Relaxed structures from a DFT study of these cases:
- aniline adsorbed on bare Ta(110)
- the reaction aniline → C6H6N* + H* (by C-H scission) on bare Ta(110)
- the reaction aniline → NHPh* + H* (by N-H scission) on bare Ta(110)

They can include metastable forms and reference structures, such as a clean host or a free molecule. Learned potentials proposed many of the starting structures, and made any amorphous part.

A slab (C6H7NTa64), relaxed in r2SCAN+rVV10 with the first 32 atoms held:
78
Lattice="11.4097 0 0 -3.8032 10.7572 0 0 0 27.5" pbc="T T F"
Ta 0.951 1.345 6
Ta 3.803 1.345 6
Ta 6.656 1.345 6
Ta 9.508 1.345 6
Ta 0 4.034 6
Ta 2.852 4.034 6
Ta 5.705 4.034 6
Ta 8.557 4.034 6
Ta -0.951 6.723 6
Ta 1.902 6.723 6
Ta 4.754 6.723 6
Ta 7.606 6.723 6
Ta -1.902 9.412 6
Ta 0.951 9.412 6
Ta 3.803 9.412 6
Ta 6.656 9.412 6
Ta 0 0 8.329
Ta 2.852 0 8.329
Ta 5.705 0 8.329
Ta 8.557 0 8.329
Ta -0.951 2.689 8.329
Ta 1.902 2.689 8.329
Ta 4.754 2.689 8.329
Ta 7.606 2.689 8.329
Ta -1.902 5.379 8.329
Ta 0.951 5.379 8.329
Ta 3.803 5.379 8.329
Ta 6.656 5.379 8.329
Ta -2.852 8.068 8.329
Ta 0 8.068 8.329
Ta 2.852 8.068 8.329
Ta 5.705 8.068 8.329
Ta 0.956 1.342 10.637
Ta 3.803 1.341 10.647
Ta 6.657 1.351 10.64
Ta 9.523 1.363 10.62
Ta 0 4.04 10.604
Ta 2.841 4.021 10.619
Ta 5.696 4.036 10.643
Ta 8.552 4.05 10.639
Ta 7.603 6.731 10.644
Ta -1.897 9.407 10.647
Ta 6.663 9.412 10.643
Ta -0.96 6.722 10.651
Ta 1.892 6.703 10.666
Ta 4.752 6.723 10.702
Ta 0.949 9.404 10.681
Ta 3.805 9.404 10.66
Ta 8.561 0.033 12.82
Ta 2.788 0.022 12.882
Ta 11.374 0.008 12.879
Ta 5.664 0.051 12.876
Ta -0.925 2.727 12.87
Ta 1.951 2.652 12.875
Ta 4.803 2.666 12.899
Ta 7.647 2.686 12.879
Ta 6.682 5.355 12.851
Ta 9.447 5.396 12.897
Ta -2.868 8.113 12.889
Ta 0.89 5.322 12.96
Ta 3.744 5.285 12.955
Ta 0 8.021 12.995
Ta 2.883 8.132 13.005
Ta 5.783 8.129 13.073
C 2.207 5.833 14.844
C 3.518 6.521 14.807
C 1.014 6.757 14.852
C 1.347 8.22 14.854
H 4.41 5.872 15
C 3.743 7.883 15.191
H 0.52 8.882 15.166
N 5.118 8.275 15.329
C 2.649 8.761 15.251
H 2.129 5.032 15.577
H 0.268 6.46 15.59
H 5.223 9.245 15.611
H 2.719 9.757 15.677
H 5.64 7.69 15.978

A slab (C6H7NTa64), relaxed in r2SCAN+rVV10 with the first 32 atoms held:
78
Lattice="11.4097 0 0 -3.8032 10.7572 0 0 0 27.5" pbc="T T F"
Ta 0.951 1.345 6
Ta 3.803 1.345 6
Ta 6.656 1.345 6
Ta 9.508 1.345 6
Ta 0 4.034 6
Ta 2.852 4.034 6
Ta 5.705 4.034 6
Ta 8.557 4.034 6
Ta -0.951 6.723 6
Ta 1.902 6.723 6
Ta 4.754 6.723 6
Ta 7.606 6.723 6
Ta -1.902 9.412 6
Ta 0.951 9.412 6
Ta 3.803 9.412 6
Ta 6.656 9.412 6
Ta 0 0 8.329
Ta 2.852 0 8.329
Ta 5.705 0 8.329
Ta 8.557 0 8.329
Ta -0.951 2.689 8.329
Ta 1.902 2.689 8.329
Ta 4.754 2.689 8.329
Ta 7.606 2.689 8.329
Ta -1.902 5.379 8.329
Ta 0.951 5.379 8.329
Ta 3.803 5.379 8.329
Ta 6.656 5.379 8.329
Ta -2.852 8.068 8.329
Ta 0 8.068 8.329
Ta 2.852 8.068 8.329
Ta 5.705 8.068 8.329
Ta 0.946 1.344 10.647
Ta 3.785 1.353 10.625
Ta 6.643 1.355 10.643
Ta 0.004 4.024 10.646
Ta 5.698 4.041 10.638
Ta 8.568 4.035 10.648
Ta 1.907 6.716 10.646
Ta 4.747 6.695 10.646
Ta 7.6 6.728 10.64
Ta -1.9 9.42 10.645
Ta 0.946 9.414 10.64
Ta 6.671 9.427 10.639
Ta 9.509 1.34 10.652
Ta 2.857 4.036 10.652
Ta -0.94 6.713 10.654
Ta 3.805 9.41 10.658
Ta 4.721 2.724 12.838
Ta 2.821 0.009 12.854
Ta 5.639 0.031 12.886
Ta 8.469 0.082 12.89
Ta -0.911 2.626 12.91
Ta 1.91 2.701 12.9
Ta 7.63 2.702 12.873
Ta -1.807 5.304 12.919
Ta 1 5.346 12.901
Ta -0.002 8.055 12.88
Ta 2.765 8.102 12.857
Ta 7.554 10.692 12.933
Ta 6.764 5.463 13.027
Ta 8.53 7.954 13.047
Ta 5.678 8.117 13.008
Ta 3.806 5.399 13.09
C 8.17 6.323 14.802
C 5.702 6.548 14.974
C 7.115 8.594 14.953
C 6.856 5.674 15.163
H 9.018 5.721 15.181
N 4.406 5.909 15.234
C 8.329 7.776 15.164
C 5.767 7.997 15.171
H 7.189 9.613 15.357
H 3.754 6.539 15.695
H 4.515 5.082 15.816
H -2.38 8.054 15.943
H 5.086 8.48 15.867
H 6.842 4.926 15.952

A slab (C6H7NTa64), relaxed in r2SCAN+rVV10 with the first 32 atoms held:
78
Lattice="11.4097 0 0 -3.8032 10.7572 0 0 0 27.5" pbc="T T F"
Ta 0.951 1.345 6
Ta 3.803 1.345 6
Ta 6.656 1.345 6
Ta 9.508 1.345 6
Ta 0 4.034 6
Ta 2.852 4.034 6
Ta 5.705 4.034 6
Ta 8.557 4.034 6
Ta -0.951 6.723 6
Ta 1.902 6.723 6
Ta 4.754 6.723 6
Ta 7.606 6.723 6
Ta -1.902 9.412 6
Ta 0.951 9.412 6
Ta 3.803 9.412 6
Ta 6.656 9.412 6
Ta 0 0 8.329
Ta 2.852 0 8.329
Ta 5.705 0 8.329
Ta 8.557 0 8.329
Ta -0.951 2.689 8.329
Ta 1.902 2.689 8.329
Ta 4.754 2.689 8.329
Ta 7.606 2.689 8.329
Ta -1.902 5.379 8.329
Ta 0.951 5.379 8.329
Ta 3.803 5.379 8.329
Ta 6.656 5.379 8.329
Ta -2.852 8.068 8.329
Ta 0 8.068 8.329
Ta 2.852 8.068 8.329
Ta 5.705 8.068 8.329
Ta 0.942 1.347 10.632
Ta 3.804 1.344 10.642
Ta 6.661 1.335 10.634
Ta 9.503 1.338 10.622
Ta 5.714 4.029 10.647
Ta 8.562 4.026 10.632
Ta 4.754 6.726 10.624
Ta 7.605 6.724 10.642
Ta -1.91 9.419 10.647
Ta 0.953 9.414 10.624
Ta 3.807 9.418 10.625
Ta 6.644 9.415 10.634
Ta -0.004 4.028 10.692
Ta 2.854 4.032 10.68
Ta -0.953 6.724 10.68
Ta 1.904 6.726 10.666
Ta -0.007 0.03 12.871
Ta 2.858 0.009 12.904
Ta 8.564 0.011 12.89
Ta 2 2.606 12.884
Ta 4.836 2.623 12.896
Ta 7.636 2.693 12.871
Ta 3.92 5.326 12.9
Ta 6.662 5.387 12.904
Ta 9.396 5.443 12.884
Ta 5.646 8.047 12.887
Ta 2.875 8.101 12.889
Ta 8.467 8.124 12.896
Ta -0.089 8.161 12.901
Ta 1.901 10.696 12.887
Ta 10.387 2.588 13.024
Ta 0.964 5.399 13.102
C 2.408 5.3 14.919
C 0.389 6.726 14.919
C 1.565 4.116 14.982
C -0.444 5.536 14.983
C 1.811 6.598 14.99
N -0.656 3.105 15.247
H 2.059 3.151 15.194
C 0.165 4.267 15.165
H 3.483 5.179 15.155
H -1.519 5.678 15.194
H 2.438 7.485 15.179
H -0.085 7.698 15.155
H -0.188 2.322 15.694
H 9.861 3.284 15.695

A slab (C6H7NTa64), relaxed in r2SCAN+rVV10 with the first 32 atoms held:
78
Lattice="11.4097 0 0 -3.8032 10.7572 0 0 0 27.5" pbc="T T F"
Ta 0.951 1.345 6
Ta 3.803 1.345 6
Ta 6.656 1.345 6
Ta 9.508 1.345 6
Ta 0 4.034 6
Ta 2.852 4.034 6
Ta 5.705 4.034 6
Ta 8.557 4.034 6
Ta -0.951 6.723 6
Ta 1.902 6.723 6
Ta 4.754 6.723 6
Ta 7.606 6.723 6
Ta -1.902 9.412 6
Ta 0.951 9.412 6
Ta 3.803 9.412 6
Ta 6.656 9.412 6
Ta 0 0 8.329
Ta 2.852 0 8.329
Ta 5.705 0 8.329
Ta 8.557 0 8.329
Ta -0.951 2.689 8.329
Ta 1.902 2.689 8.329
Ta 4.754 2.689 8.329
Ta 7.606 2.689 8.329
Ta -1.902 5.379 8.329
Ta 0.951 5.379 8.329
Ta 3.803 5.379 8.329
Ta 6.656 5.379 8.329
Ta -2.852 8.068 8.329
Ta 0 8.068 8.329
Ta 2.852 8.068 8.329
Ta 5.705 8.068 8.329
Ta 0.949 1.342 10.628
Ta 9.504 1.35 10.633
Ta 6.652 1.355 10.641
Ta 8.557 4.04 10.647
Ta -0.939 6.724 10.642
Ta 7.611 6.732 10.631
Ta -1.895 9.41 10.633
Ta 0.957 9.414 10.648
Ta 3.81 9.419 10.631
Ta 6.659 9.417 10.62
Ta 3.804 1.35 10.656
Ta 0.005 4.037 10.656
Ta 2.854 4.036 10.688
Ta 5.697 4.033 10.667
Ta 1.904 6.715 10.666
Ta 4.737 6.699 10.679
Ta 0.011 0.014 12.848
Ta 6.736 5.353 12.834
Ta 2.802 8.134 12.834
Ta 5.756 0.01 12.884
Ta 7.64 2.645 12.879
Ta 10.409 2.728 12.873
Ta -1.908 5.43 12.884
Ta -0.053 8.084 12.88
Ta 5.711 8.077 12.857
Ta 8.544 8.093 12.888
Ta -0.897 10.723 12.874
Ta 4.782 10.753 12.887
Ta 1.881 2.661 12.993
Ta 4.748 2.703 12.987
Ta 0.969 5.378 12.987
Ta 3.855 5.448 13.193
C 3.323 2.526 14.984
C 1.279 3.979 14.983
C 4.176 3.736 15.112
C 2.139 5.183 15.113
C 1.883 2.664 15.192
H 3.741 1.624 15.425
H 0.289 4.075 15.424
C 3.528 4.981 15.362
N 4.343 6.126 15.429
H 5.159 3.609 15.562
H 1.696 6.069 15.565
H 1.368 1.939 15.806
H 5.284 5.996 15.78
H 3.912 6.972 15.781

A slab (C6H7NTa64), relaxed in r2SCAN+rVV10 with the first 32 atoms held:
78
Lattice="11.4097 0 0 -3.8032 10.7572 0 0 0 27.5" pbc="T T F"
Ta 0.951 1.345 6
Ta 3.803 1.345 6
Ta 6.656 1.345 6
Ta 9.508 1.345 6
Ta 0 4.034 6
Ta 2.852 4.034 6
Ta 5.705 4.034 6
Ta 8.557 4.034 6
Ta -0.951 6.723 6
Ta 1.902 6.723 6
Ta 4.754 6.723 6
Ta 7.606 6.723 6
Ta -1.902 9.412 6
Ta 0.951 9.412 6
Ta 3.803 9.412 6
Ta 6.656 9.412 6
Ta 0 0 8.329
Ta 2.852 0 8.329
Ta 5.705 0 8.329
Ta 8.557 0 8.329
Ta -0.951 2.689 8.329
Ta 1.902 2.689 8.329
Ta 4.754 2.689 8.329
Ta 7.606 2.689 8.329
Ta -1.902 5.379 8.329
Ta 0.951 5.379 8.329
Ta 3.803 5.379 8.329
Ta 6.656 5.379 8.329
Ta -2.852 8.068 8.329
Ta 0 8.068 8.329
Ta 2.852 8.068 8.329
Ta 5.705 8.068 8.329
Ta 0.966 1.349 10.639
Ta 6.654 1.341 10.638
Ta -0.011 4.024 10.631
Ta 5.711 4.027 10.646
Ta 1.908 6.732 10.635
Ta 4.75 6.721 10.645
Ta 3.796 9.422 10.631
Ta 6.65 9.416 10.643
Ta 3.811 1.336 10.655
Ta 9.512 1.362 10.664
Ta 2.861 4.029 10.651
Ta 8.558 4.026 10.657
Ta -0.941 6.727 10.654
Ta 7.603 6.715 10.652
Ta -1.897 9.411 10.653
Ta 0.943 9.403 10.651
Ta 8.543 0.018 12.864
Ta -0.006 0.056 12.852
Ta 1.989 2.607 12.922
Ta 4.813 2.667 12.912
Ta 7.608 2.724 12.86
Ta 0.938 5.257 12.938
Ta 3.826 5.35 12.891
Ta 6.581 5.407 12.879
Ta 2.851 8.082 12.851
Ta 5.656 8.089 12.892
Ta 8.493 8.12 12.858
Ta -0.916 10.697 12.908
Ta 1.901 10.735 12.895
Ta -0.048 7.993 12.959
Ta -0.87 2.771 13.121
Ta -1.917 5.447 13.072
C 0.68 3.746 14.779
C -0.3 6.046 14.839
H 1.538 3.141 15.14
C 0.92 5.211 15.057
H -0.169 7.086 15.204
C -0.62 3.171 15.303
C -1.607 5.462 15.284
C 9.729 4.074 15.605
H 1.62 5.492 15.836
H 9.101 6.12 15.786
H -0.55 2.279 15.919
H 8.471 2.617 16.255
N 8.65 3.61 16.309
H 7.809 4.167 16.27

A slab (C6H7NTa64), relaxed in r2SCAN+rVV10 with the first 32 atoms held:
78
Lattice="11.4097 0 0 -3.8032 10.7572 0 0 0 27.5" pbc="T T F"
Ta 0.951 1.345 6
Ta 3.803 1.345 6
Ta 6.656 1.345 6
Ta 9.508 1.345 6
Ta 0 4.034 6
Ta 2.852 4.034 6
Ta 5.705 4.034 6
Ta 8.557 4.034 6
Ta -0.951 6.723 6
Ta 1.902 6.723 6
Ta 4.754 6.723 6
Ta 7.606 6.723 6
Ta -1.902 9.412 6
Ta 0.951 9.412 6
Ta 3.803 9.412 6
Ta 6.656 9.412 6
Ta 0 0 8.329
Ta 2.852 0 8.329
Ta 5.705 0 8.329
Ta 8.557 0 8.329
Ta -0.951 2.689 8.329
Ta 1.902 2.689 8.329
Ta 4.754 2.689 8.329
Ta 7.606 2.689 8.329
Ta -1.902 5.379 8.329
Ta 0.951 5.379 8.329
Ta 3.803 5.379 8.329
Ta 6.656 5.379 8.329
Ta -2.852 8.068 8.329
Ta 0 8.068 8.329
Ta 2.852 8.068 8.329
Ta 5.705 8.068 8.329
Ta 9.498 1.342 10.646
Ta 5.709 4.048 10.638
Ta 8.557 4.04 10.644
Ta -0.942 6.722 10.639
Ta 4.749 6.725 10.638
Ta 7.611 6.738 10.623
Ta -1.899 9.416 10.621
Ta 3.79 9.414 10.634
Ta 6.643 9.413 10.628
Ta 0.942 1.342 10.651
Ta 3.787 1.341 10.676
Ta 6.643 1.341 10.653
Ta 0.008 4.034 10.663
Ta 2.861 4.033 10.688
Ta 1.908 6.717 10.651
Ta 0.948 9.404 10.655
Ta 11.328 0.021 12.838
Ta 6.7 5.381 12.811
Ta 7.62 2.67 12.874
Ta 10.41 2.72 12.879
Ta 0.937 5.42 12.906
Ta 9.482 5.425 12.894
Ta -0.012 8.043 12.898
Ta -2.827 8.106 12.873
Ta 2.869 8.066 12.88
Ta 5.687 8.062 12.862
Ta 1.868 10.733 12.929
Ta 4.734 10.733 12.894
Ta 4.809 2.642 13.02
Ta 1.815 2.725 13.049
Ta -0.968 10.715 12.961
Ta 3.86 5.429 13.075
C 2.622 1.233 14.836
C 4.129 1.312 14.902
H 2.197 0.232 15.085
C 3.72 3.754 15.083
C 4.628 2.653 15.234
C 2.275 3.629 15.243
C 1.77 2.31 15.296
N 4.212 5.085 15.279
H 4.64 0.511 15.443
H 5.192 5.118 15.537
H 0.796 2.099 15.715
H 1.727 4.448 15.703
H 5.523 2.759 15.834
H 3.658 5.651 15.915

A slab (C6H7NTa64), relaxed in r2SCAN+rVV10 with the first 32 atoms held:
78
Lattice="11.4097 0 0 -3.8032 10.7572 0 0 0 27.5" pbc="T T F"
Ta 0.951 1.345 6
Ta 3.803 1.345 6
Ta 6.656 1.345 6
Ta 9.508 1.345 6
Ta 0 4.034 6
Ta 2.852 4.034 6
Ta 5.705 4.034 6
Ta 8.557 4.034 6
Ta -0.951 6.723 6
Ta 1.902 6.723 6
Ta 4.754 6.723 6
Ta 7.606 6.723 6
Ta -1.902 9.412 6
Ta 0.951 9.412 6
Ta 3.803 9.412 6
Ta 6.656 9.412 6
Ta 0 0 8.329
Ta 2.852 0 8.329
Ta 5.705 0 8.329
Ta 8.557 0 8.329
Ta -0.951 2.689 8.329
Ta 1.902 2.689 8.329
Ta 4.754 2.689 8.329
Ta 7.606 2.689 8.329
Ta -1.902 5.379 8.329
Ta 0.951 5.379 8.329
Ta 3.803 5.379 8.329
Ta 6.656 5.379 8.329
Ta -2.852 8.068 8.329
Ta 0 8.068 8.329
Ta 2.852 8.068 8.329
Ta 5.705 8.068 8.329
Ta 3.782 1.345 10.641
Ta 9.503 1.333 10.646
Ta 0.956 1.362 10.637
Ta -0.013 4.031 10.625
Ta 2.83 4.023 10.649
Ta 8.559 4.018 10.639
Ta -0.951 6.725 10.637
Ta 4.769 6.737 10.641
Ta 7.624 6.726 10.647
Ta -1.897 9.426 10.644
Ta 6.67 9.429 10.632
Ta 6.635 1.326 10.654
Ta 5.707 4.02 10.674
Ta 1.914 6.737 10.651
Ta 0.933 9.421 10.652
Ta 3.792 9.404 10.661
Ta 5.769 8.073 12.848
Ta -0.009 0.038 12.882
Ta 5.673 0.009 12.898
Ta 7.636 2.609 12.87
Ta 10.415 2.711 12.866
Ta 6.755 5.336 12.895
Ta 0.898 5.361 12.927
Ta 3.934 5.447 12.898
Ta 9.468 5.407 12.866
Ta -2.842 8.111 12.895
Ta -0.046 8.071 12.906
Ta -0.972 10.747 12.907
Ta 4.743 10.692 12.927
Ta 1.857 2.718 13.018
Ta 4.679 2.662 12.982
Ta 2.825 8.099 13.032
H 3.233 9.817 14.024
N 1.392 6.947 14.431
C 2.386 5.879 14.625
C 4.491 4.062 14.795
C 1.966 4.427 14.813
C 3.129 3.465 14.862
C 4.802 5.467 15.009
C 3.703 6.386 14.976
H 5.32 3.391 15.096
H 0.926 7.183 15.307
H 5.764 5.756 15.437
H 3.793 7.394 15.391
H 3.01 2.701 15.634
H 1.248 4.251 15.617

A slab (C6H7NTa64), relaxed in r2SCAN+rVV10 with the first 32 atoms held:
78
Lattice="11.4097 0 0 -3.8032 10.7572 0 0 0 27.5" pbc="T T F"
Ta 0.951 1.345 6
Ta 3.803 1.345 6
Ta 6.656 1.345 6
Ta 9.508 1.345 6
Ta 0 4.034 6
Ta 2.852 4.034 6
Ta 5.705 4.034 6
Ta 8.557 4.034 6
Ta -0.951 6.723 6
Ta 1.902 6.723 6
Ta 4.754 6.723 6
Ta 7.606 6.723 6
Ta -1.902 9.412 6
Ta 0.951 9.412 6
Ta 3.803 9.412 6
Ta 6.656 9.412 6
Ta 0 0 8.329
Ta 2.852 0 8.329
Ta 5.705 0 8.329
Ta 8.557 0 8.329
Ta -0.951 2.689 8.329
Ta 1.902 2.689 8.329
Ta 4.754 2.689 8.329
Ta 7.606 2.689 8.329
Ta -1.902 5.379 8.329
Ta 0.951 5.379 8.329
Ta 3.803 5.379 8.329
Ta 6.656 5.379 8.329
Ta -2.852 8.068 8.329
Ta 0 8.068 8.329
Ta 2.852 8.068 8.329
Ta 5.705 8.068 8.329
Ta 0.953 1.343 10.641
Ta 3.801 1.334 10.636
Ta 6.656 1.351 10.641
Ta 9.517 1.362 10.619
Ta -0.006 4.031 10.603
Ta 2.84 4.01 10.627
Ta 5.708 4.037 10.645
Ta 8.557 4.051 10.63
Ta 7.599 6.733 10.646
Ta -1.902 9.407 10.639
Ta 3.804 9.419 10.642
Ta 6.654 9.418 10.646
Ta -0.947 6.716 10.658
Ta 1.902 6.707 10.686
Ta 4.757 6.732 10.695
Ta 0.948 9.398 10.686
Ta 8.552 0.03 12.826
Ta 2.779 0.018 12.873
Ta 11.361 0.014 12.89
Ta 5.655 0.056 12.895
Ta 1.949 2.626 12.892
Ta 4.812 2.629 12.883
Ta -0.943 2.735 12.871
Ta 7.658 2.703 12.875
Ta 6.686 5.357 12.871
Ta 9.446 5.401 12.93
Ta 8.534 8.131 12.879
Ta 0.926 5.29 12.952
Ta 3.803 5.268 12.954
Ta 0.021 7.986 13.037
Ta 2.857 8.186 13.005
Ta 5.768 8.122 13.064
H -1.574 7.144 13.988
C 3.594 6.539 14.567
C 2.295 5.801 14.748
C 1.078 6.694 14.83
C 1.388 8.16 14.905
C 3.805 7.807 15.144
N 5.172 8.234 15.295
C 2.703 8.678 15.297
H 0.572 8.797 15.277
H 2.305 5.053 15.544
H 0.341 6.348 15.559
H 5.266 9.177 15.661
H 2.769 9.632 15.81
H 5.708 7.591 15.871
